Relaxed surfaces of Ra2Ni9B6 (R-3c)

Miller indices refer to the conventional cell with roughly a = 10.1 Å, c = 14.5 Å. A slab's termination, or an adsorbate's site, needn't be the most stable one. Unless it was free, the lattice is the bulk crystal's, which may come from another functional.

A (11-20) slab with B6Ni5Ra4 beyond the crystal's formula (B36Ni50Ra14), relaxed in r2SCAN:
100
Lattice="7.5421 0 0 1.6464 11.1119 0 0 0 31.0209" pbc="T T F"
Ra 0.873 0.611 7.976
Ra 3.743 4.967 7.977
Ra 6.909 8.339 7.977
Ni 3.123 8.337 8.443
B 5.508 2.1 9.939
B 6.633 3.458 9.942
B 2.164 7.177 9.85
B 4.082 9.492 9.855
B 1.047 5.812 9.958
B 5.201 10.857 9.961
Ni 1.058 3.814 10.143
Ni 5.503 0.121 10.173
Ni 3.543 1.741 10.151
Ni 6.637 5.436 10.163
Ni 4.13 7.501 10.406
Ni 2.118 9.171 10.406
Ni 1.716 0.166 10.612
Ni 7.357 1.723 10.554
Ni 4.785 3.836 10.555
Ni 2.88 5.391 10.617
Ni 7.837 7.541 10.585
Ni 5.954 9.122 10.58
B 1.75 2.12 11.283
B 2.85 3.436 11.282
B 4.847 5.776 11.301
B 5.95 7.111 11.303
B 7.837 9.559 11.307
B 8.941 10.892 11.304
Ni 0.714 0.993 12.736
Ni 3.879 4.569 12.736
Ni 6.898 8.329 12.728
Ra 4.933 1.419 12.985
Ra 7.297 4.241 12.975
Ra 2.036 7.002 13.068
Ra 4.294 9.774 13.075
Ni 2.304 2.771 13.225
Ni 5.315 6.528 13.191
Ni 8.466 10.146 13.195
B 0.221 0.268 14.665
B 1.323 1.588 14.658
B 3.269 3.97 14.656
B 4.373 5.288 14.662
B 6.349 7.668 14.653
B 7.437 9.001 14.654
Ni 6.308 5.696 15.345
Ni 4.359 7.296 15.322
Ni 1.881 9.38 15.331
Ni 7.475 10.973 15.353
Ni 3.232 1.988 15.45
Ni 1.364 3.558 15.454
Ni 7.001 1.998 15.567
Ni 5.133 3.568 15.571
Ni 2.537 5.695 15.668
Ni 8.131 7.288 15.69
Ni 5.653 9.372 15.699
Ni 3.704 10.972 15.675
B 3.992 0.268 16.359
B 5.097 1.586 16.365
B 7.043 3.968 16.363
B 8.145 5.288 16.356
B 2.574 7.667 16.367
B 3.663 9 16.368
Ni 6.062 2.785 17.796
Ni 1.545 6.522 17.826
Ni 4.697 10.14 17.83
Ra 5.717 6.894 17.946
Ra 1.068 1.315 18.046
Ra 3.433 4.137 18.036
Ra 7.976 9.665 17.953
Ni 4.486 0.987 18.285
Ni 7.652 4.563 18.285
Ni 3.114 8.339 18.293
B 5.516 2.12 19.739
B 6.615 3.436 19.738
B 1.071 5.775 19.717
B 2.175 7.109 19.714
B 4.062 9.557 19.718
B 5.165 10.892 19.72
Ni 5.486 0.165 20.404
Ni 6.649 5.39 20.409
Ni 4.057 7.546 20.441
Ni 2.175 9.126 20.436
Ni 3.58 1.72 20.466
Ni 1.008 3.832 20.467
Ni 7.894 7.496 20.615
Ni 5.882 9.167 20.615
Ni 2.862 5.435 20.848
Ni 1.728 0.12 20.858
Ni 7.307 1.742 20.878
Ni 4.822 3.815 20.87
B 1.733 2.098 21.079
B 2.857 3.456 21.082
B 4.811 5.811 21.059
B 8.965 10.855 21.063
B 5.929 7.176 21.166
B 7.847 9.49 21.171
Ni 6.888 8.331 22.577
Ra 4.623 0.589 23.044
Ra 7.493 4.945 23.045
Ra 3.103 8.329 23.044

A (11-20) slab with B6Ni3Ra6 beyond the crystal's formula (B36Ni48Ra16), relaxed in r2SCAN:
100
Lattice="7.5421 0 0 1.6464 11.1119 0 0 0 31.0209" pbc="T T F"
Ra 0.592 1.996 7.834
Ra 4.003 3.56 7.834
Ra 5.336 7.146 8.124
Ra 8.447 9.522 8.124
B 5.536 2.116 9.937
B 6.6 3.44 9.937
B 1.069 5.802 9.933
B 5.172 10.865 9.933
B 2.161 7.127 10.06
B 4.08 9.541 10.06
Ni 5.458 0.16 10.191
Ni 3.532 1.739 10.172
Ni 1.062 3.817 10.172
Ni 6.678 5.396 10.191
Ni 1.653 0.194 10.459
Ni 2.941 5.362 10.459
Ni 7.805 7.548 10.465
Ni 4.039 7.573 10.519
Ni 2.202 9.095 10.519
Ni 5.978 9.12 10.465
Ni 7.341 1.705 10.637
Ni 4.796 3.851 10.637
B 1.751 2.109 11.278
B 2.843 3.447 11.278
B 4.837 5.798 11.277
B 5.944 7.119 11.269
B 7.838 9.549 11.269
B 8.946 10.87 11.277
Ni 0.743 0.961 12.726
Ni 3.851 4.595 12.726
Ni 6.891 8.334 12.668
Ra 4.899 1.377 12.996
Ra 7.238 4.179 12.996
Ra 1.963 6.926 13.109
Ra 4.277 9.742 13.109
Ni 2.297 2.778 13.216
Ni 5.321 6.528 13.178
Ni 8.461 10.14 13.178
B 1.321 1.583 14.649
B 3.273 3.973 14.649
B 6.351 7.667 14.628
B 7.431 9 14.628
B 0.215 0.264 14.651
B 4.379 5.292 14.651
Ni 6.313 5.695 15.339
Ni 4.359 7.293 15.321
Ni 1.882 9.375 15.321
Ni 7.47 10.973 15.339
Ni 3.231 1.991 15.445
Ni 1.363 3.565 15.445
Ni 7.003 1.991 15.576
Ni 5.134 3.565 15.576
Ni 2.541 5.695 15.682
Ni 8.13 7.293 15.7
Ni 5.653 9.375 15.7
Ni 3.699 10.973 15.682
B 3.986 0.264 16.37
B 5.092 1.583 16.372
B 7.044 3.973 16.372
B 8.15 5.292 16.37
B 2.58 7.667 16.393
B 3.66 9 16.393
Ni 6.068 2.778 17.805
Ni 1.55 6.528 17.843
Ni 4.69 10.14 17.843
Ra 5.734 6.926 17.912
Ra 8.049 9.742 17.912
Ra 1.128 1.377 18.025
Ra 3.467 4.179 18.025
Ni 4.514 0.961 18.294
Ni 7.622 4.595 18.294
Ni 3.12 8.334 18.353
B 5.522 2.109 19.742
B 6.614 3.447 19.742
B 1.066 5.798 19.744
B 5.175 10.87 19.744
B 2.173 7.119 19.752
B 4.067 9.549 19.752
Ni 3.57 1.705 20.384
Ni 1.025 3.851 20.384
Ni 7.81 7.573 20.502
Ni 5.973 9.095 20.502
Ni 5.424 0.194 20.562
Ni 6.712 5.362 20.562
Ni 4.034 7.548 20.556
Ni 2.206 9.12 20.556
Ni 1.687 0.16 20.83
Ni 7.303 1.739 20.849
Ni 4.833 3.817 20.849
Ni 2.907 5.396 20.83
B 5.932 7.127 20.961
B 7.851 9.541 20.961
B 1.765 2.116 21.084
B 2.829 3.44 21.084
B 4.84 5.802 21.088
B 8.943 10.865 21.088
Ra 1.564 7.146 22.896
Ra 4.676 9.522 22.896
Ra 4.363 1.996 23.187
Ra 7.774 3.56 23.187

A (11-20) slab with B6Ni3Ra10 beyond the crystal's formula (B48Ni66Ra24), relaxed in r2SCAN:
138
Lattice="11.2332 0 0 -2.2109 14.9213 0 0 0 26.4065" pbc="T T F"
Ra 9.939 0.85 7.293
Ra -0.655 5.065 7.795
Ra 7.155 11.69 7.925
Ra 3.692 14.317 8.064
Ra 2.633 2.029 8.192
Ra 6.469 5.695 8.201
Ra -0.219 10.465 8.224
Ra 3.303 8.339 8.296
Ni -1.465 13.738 8.416
Ni 0.829 13.262 8.625
Ni 2.09 5.561 8.704
B 2.16 12.298 9.955
B -1.916 14.801 10.036
B 7.395 2.304 10.136
B 3.278 4.776 10.105
B 0.716 6.379 10.107
B 7.777 8.853 10.089
B 3.643 11.407 10.131
B -0.399 13.894 10.099
B 8.887 1.444 10.164
B -0.79 7.266 10.216
B 6.31 9.741 10.189
B 4.744 3.873 10.271
Ni 7.345 14.462 10.278
Ni 10.88 1.768 10.378
Ni 5.408 1.997 10.415
Ni 8.46 6.985 10.395
Ni 5.626 11.663 10.415
Ni 6.704 4.136 10.522
Ni 9.741 9.116 10.469
Ni 4.355 9.564 10.548
Ni 1.285 4.447 10.64
Ni 1.569 14.219 10.635
Ni 7.289 0.424 10.731
Ni 9.005 3.329 10.715
Ni 6.157 7.861 10.708
Ni 0.817 8.312 10.711
Ni 2.058 10.372 10.705
Ni 7.931 10.737 10.74
Ni 0.265 12.048 10.701
Ni 9.151 12.815 10.658
Ni 10.258 5.381 10.792
Ni 4.908 5.805 10.779
Ni 2.618 6.628 10.764
Ni 3.832 13.273 10.775
Ni 1.863 0.838 10.869
Ni 3.151 2.881 10.891
B 7.25 12.621 11.419
B 5.78 13.524 11.433
B 8.329 5.146 11.513
B 6.856 6.044 11.509
B 4.244 7.653 11.544
B 2.759 8.568 11.549
B 0.114 10.118 11.515
B -1.364 11.015 11.499
B 5.356 0.214 11.56
B 3.852 1.091 11.61
B 1.173 2.632 11.62
B -0.306 3.544 11.578
Ni 5.595 6.905 12.95
Ni 1.427 9.325 12.945
Ni 8.53 11.785 12.895
Ni 4.489 14.364 12.929
Ni 9.587 4.284 12.971
Ra 9.731 0.942 13.124
Ni 2.504 1.845 13.059
Ra 8.608 8.388 13.134
Ra 5.502 10.262 13.147
Ra 6.586 2.79 13.182
Ra 2.436 12.131 13.225
Ra 3.52 4.659 13.259
Ra 0.414 6.533 13.272
Ni 6.518 13.077 13.347
Ra -0.709 13.979 13.283
Ni -0.565 10.637 13.435
Ni 4.534 0.558 13.478
Ni 0.492 3.136 13.512
Ni 7.595 5.596 13.462
Ni 3.427 8.016 13.457
B 9.328 11.378 14.829
B 7.849 12.289 14.786
B 5.17 13.83 14.797
B 3.666 14.707 14.847
B 10.387 3.906 14.908
B 8.908 4.804 14.892
B 6.263 6.353 14.858
B 4.779 7.268 14.863
B 2.167 8.878 14.898
B 0.693 9.775 14.893
B 3.242 1.397 14.974
B 1.773 2.3 14.987
Ni 5.871 12.041 15.515
Ni 7.159 14.084 15.538
Ni 5.19 1.648 15.631
Ni 6.405 8.293 15.642
Ni 4.114 9.117 15.628
Ni -1.235 9.541 15.614
Ni -0.128 2.106 15.749
Ni 8.758 2.873 15.705
Ni 1.091 4.185 15.667
Ni 6.965 4.549 15.701
Ni 8.205 6.609 15.696
Ni 2.865 7.06 15.699
Ni 0.017 11.592 15.692
Ni 1.734 14.497 15.675
Ni 7.454 0.703 15.771
Ni 7.737 10.474 15.766
Ni 4.668 5.357 15.858
Ni -0.719 5.805 15.938
Ni 2.318 10.785 15.884
Ni 3.397 3.259 15.992
Ni 0.562 7.937 16.012
Ni 3.614 12.924 15.991
Ni -1.857 13.154 16.028
Ni 1.677 0.46 16.128
B 4.278 11.048 16.135
B 2.712 5.181 16.218
B 9.812 7.655 16.191
B 0.135 13.477 16.243
B 9.422 1.027 16.308
B 5.38 3.514 16.275
B 1.246 6.069 16.317
B 8.306 8.543 16.3
B 5.744 10.145 16.301
B 1.628 12.617 16.271
B 10.938 0.121 16.37
B 6.862 2.624 16.451
Ni 6.933 9.361 17.702
Ni 8.194 1.659 17.781
Ni 10.487 1.183 17.99
Ra 5.719 6.583 18.111
Ra 9.241 4.456 18.183
Ra 2.554 9.226 18.206
Ra 6.39 12.892 18.214
Ra 5.33 0.605 18.342
Ra 1.867 3.231 18.481
Ra 9.677 9.857 18.612
Ra -0.917 14.071 19.113

A (11-20) slab with B6Ni5Ra10 beyond the crystal's formula (B48Ni68Ra24), relaxed in r2SCAN:
140
Lattice="11.2332 0 0 -2.2109 14.9213 0 0 0 26.5781" pbc="T T F"
Ra 1.821 11.065 7.328
Ra -1.039 7.738 7.532
Ra 3.314 1.61 8.241
Ra 3.675 7.752 8.24
Ra 8.549 11.872 8.167
Ra 4.687 14.075 8.23
Ra -0.426 3.397 8.297
Ra 6.874 5.354 8.303
Ni 6.805 8.918 8.385
Ni 5.098 10.629 8.545
Ni 0.971 13.301 8.676
Ni 1.903 5.477 8.831
B 7.85 8.921 10.034
B 3.731 11.41 9.958
B 6.317 9.859 10.05
B 2.196 12.321 10.06
B -0.445 13.82 10.107
B 3.267 4.828 10.19
B 0.688 6.38 10.164
B -1.95 14.705 10.236
B 8.842 1.399 10.254
B 7.377 2.291 10.269
B 4.726 3.917 10.384
B -0.771 7.304 10.439
Ni 8.489 7.05 10.475
Ni 9.833 9.23 10.476
Ni 5.741 11.829 10.469
Ni 0.19 11.918 10.513
Ni 7.308 14.41 10.467
Ni 10.807 1.62 10.568
Ni 5.408 2.037 10.576
Ni 4.329 9.53 10.557
Ni 6.681 4.135 10.725
Ni 2.094 10.386 10.691
Ni 1.537 14.155 10.727
Ni 1.863 0.819 10.796
Ni 10.236 5.387 10.82
Ni 6.2 7.925 10.778
Ni 0.851 8.339 10.754
Ni 7.253 0.424 10.913
Ni 3.109 2.901 10.885
Ni 8.976 3.309 10.86
Ni 1.298 4.508 10.871
Ni 4.93 5.844 10.853
Ni 2.619 6.663 10.871
Ni 7.921 10.734 10.911
Ni 9.156 12.826 10.86
Ni 3.817 13.249 10.886
B 5.332 0.19 11.632
B 3.834 1.081 11.617
B 1.142 2.594 11.615
B -0.329 3.522 11.622
B 8.327 5.182 11.596
B 6.867 6.09 11.594
B 4.271 7.686 11.631
B 2.788 8.601 11.63
B 0.155 10.14 11.615
B -1.341 11.028 11.63
B 7.257 12.629 11.648
B 5.763 13.521 11.655
Ni 2.491 1.838 13.023
Ni 9.588 4.32 13.043
Ni 5.606 6.933 13.028
Ni 1.443 9.325 13.01
Ni 8.531 11.76 13.059
Ni 4.48 14.342 13.071
Ra 8.593 8.393 13.195
Ra 5.464 10.287 13.182
Ra 2.395 12.125 13.225
Ra 9.704 0.931 13.269
Ra -0.682 13.991 13.309
Ra 6.628 2.797 13.353
Ra 3.559 4.634 13.396
Ra 0.43 6.528 13.383
Ni 4.542 0.58 13.507
Ni 0.491 3.161 13.519
Ni 3.416 7.989 13.55
Ni -0.565 10.601 13.535
Ni 7.579 5.596 13.568
Ni 6.531 13.083 13.555
B 3.259 1.401 14.923
B 1.765 2.293 14.93
B 10.363 3.893 14.948
B 6.234 6.32 14.948
B 4.752 7.235 14.947
B 3.69 14.731 14.946
B 8.867 4.781 14.963
B 2.155 8.831 14.984
B 0.696 9.74 14.982
B 9.351 11.4 14.956
B 7.881 12.327 14.963
B 5.188 13.841 14.961
Ni 5.205 1.672 15.692
Ni -0.133 2.096 15.718
Ni 1.101 4.188 15.667
Ni 6.403 8.258 15.707
Ni 4.092 9.077 15.725
Ni 7.724 10.413 15.707
Ni 0.047 11.612 15.718
Ni 5.913 12.02 15.693
Ni 1.769 14.497 15.665
Ni 8.172 6.582 15.825
Ni 2.822 6.997 15.8
Ni -1.213 9.534 15.758
Ni 7.159 14.102 15.782
Ni 7.486 0.767 15.851
Ni 6.929 4.535 15.887
Ni 2.342 10.786 15.853
Ni 4.693 5.391 16.021
Ni 3.614 12.884 16.002
Ni -1.784 13.302 16.01
Ni 1.715 0.512 16.111
Ni 8.832 3.004 16.065
Ni 3.281 3.092 16.11
Ni -0.811 5.691 16.102
B 9.794 7.617 16.139
Ni 0.533 7.871 16.103
B 4.296 11.004 16.194
B 10.972 0.216 16.342
B 1.646 12.63 16.309
B 0.18 13.522 16.324
B 8.335 8.541 16.414
B 5.756 10.094 16.388
B 9.467 1.101 16.471
B 6.826 2.6 16.518
B 2.706 5.062 16.528
B 1.172 6 16.544
B 5.291 3.512 16.62
Ni 7.119 9.444 17.747
Ni 8.051 1.62 17.902
Ni 3.924 4.292 18.033
Ni 2.217 6.003 18.193
Ra 4.335 0.846 18.348
Ra 5.347 7.169 18.338
Ra 2.148 9.567 18.276
Ra 9.449 11.524 18.281
Ra 5.709 13.311 18.337
Ra 0.473 3.049 18.411
Ra 10.061 7.184 19.046
Ra 7.202 3.856 19.25

A (11-20) slab with B6Ni5Ra6 beyond the crystal's formula (B36Ni50Ra16), relaxed in r2SCAN:
102
Lattice="7.5421 0 0 1.6464 11.1119 0 0 0 31.0209" pbc="T T F"
Ra 8.333 6.886 7.234
Ra 5.45 9.781 7.234
Ra 0.226 0.61 7.986
Ra 4.368 4.946 7.986
Ni 3.12 8.334 8.39
B 2.195 7.151 9.933
B 4.046 9.517 9.933
B 5.504 2.112 9.958
B 6.633 3.444 9.958
Ni 3.535 1.747 10.15
Ni 1.059 3.809 10.15
B 1.065 5.791 10.068
B 5.176 10.876 10.068
Ni 5.481 0.129 10.195
Ni 6.655 5.427 10.195
Ni 4.129 7.507 10.366
Ni 2.112 9.161 10.366
Ni 7.819 7.562 10.453
Ni 5.964 9.106 10.453
Ni 1.678 0.191 10.572
Ni 7.344 1.731 10.625
Ni 4.792 3.825 10.625
Ni 2.916 5.365 10.572
B 1.744 2.123 11.297
B 2.85 3.433 11.297
B 4.842 5.793 11.305
B 5.95 7.128 11.283
B 7.832 9.54 11.283
B 8.94 10.875 11.305
Ni 0.726 0.975 12.745
Ni 3.868 4.581 12.745
Ni 6.891 8.334 12.676
Ra 4.881 1.364 13.002
Ra 7.256 4.192 13.002
Ra 1.979 6.963 13.066
Ra 4.261 9.704 13.066
Ni 2.297 2.778 13.235
Ni 5.32 6.532 13.183
Ni 8.463 10.136 13.183
B 6.35 7.668 14.637
B 7.433 9 14.637
B 0.221 0.259 14.659
B 1.326 1.58 14.661
B 3.268 3.976 14.661
B 4.373 5.297 14.659
Ni 6.306 5.702 15.349
Ni 4.36 7.294 15.329
Ni 1.881 9.374 15.329
Ni 7.477 10.966 15.349
Ni 3.23 1.992 15.459
Ni 1.364 3.564 15.459
Ni 7.001 1.992 15.562
Ni 5.135 3.564 15.562
Ni 2.535 5.702 15.672
Ni 8.131 7.294 15.692
Ni 5.652 9.374 15.692
Ni 3.706 10.966 15.672
B 3.992 0.259 16.362
B 5.097 1.58 16.36
B 7.039 3.976 16.36
B 8.144 5.297 16.362
B 2.579 7.668 16.384
B 3.662 9 16.384
Ni 6.068 2.778 17.786
Ni 1.549 6.532 17.837
Ni 4.692 10.136 17.837
Ra 1.11 1.364 18.019
Ra 3.484 4.192 18.019
Ra 5.751 6.963 17.955
Ra 8.032 9.704 17.955
Ni 4.497 0.975 18.275
Ni 7.639 4.581 18.275
Ni 3.12 8.334 18.345
B 5.515 2.123 19.724
B 6.621 3.433 19.724
B 1.071 5.793 19.716
B 2.179 7.128 19.738
B 4.061 9.54 19.738
B 5.169 10.875 19.716
Ni 5.449 0.191 20.449
Ni 3.573 1.731 20.396
Ni 1.021 3.825 20.396
Ni 6.687 5.365 20.449
Ni 4.048 7.562 20.568
Ni 2.193 9.106 20.568
Ni 7.9 7.507 20.655
Ni 5.883 9.161 20.655
Ni 1.71 0.129 20.826
Ni 2.884 5.427 20.826
Ni 7.306 1.747 20.871
Ni 4.831 3.809 20.871
B 4.836 5.791 20.953
B 8.947 10.876 20.953
B 1.733 2.112 21.063
B 2.862 3.444 21.063
B 5.966 7.151 21.088
B 7.817 9.517 21.088
Ni 6.891 8.334 22.631
Ra 3.997 0.61 23.035
Ra 8.139 4.946 23.035
Ra 4.562 6.886 23.787
Ra 1.679 9.781 23.787
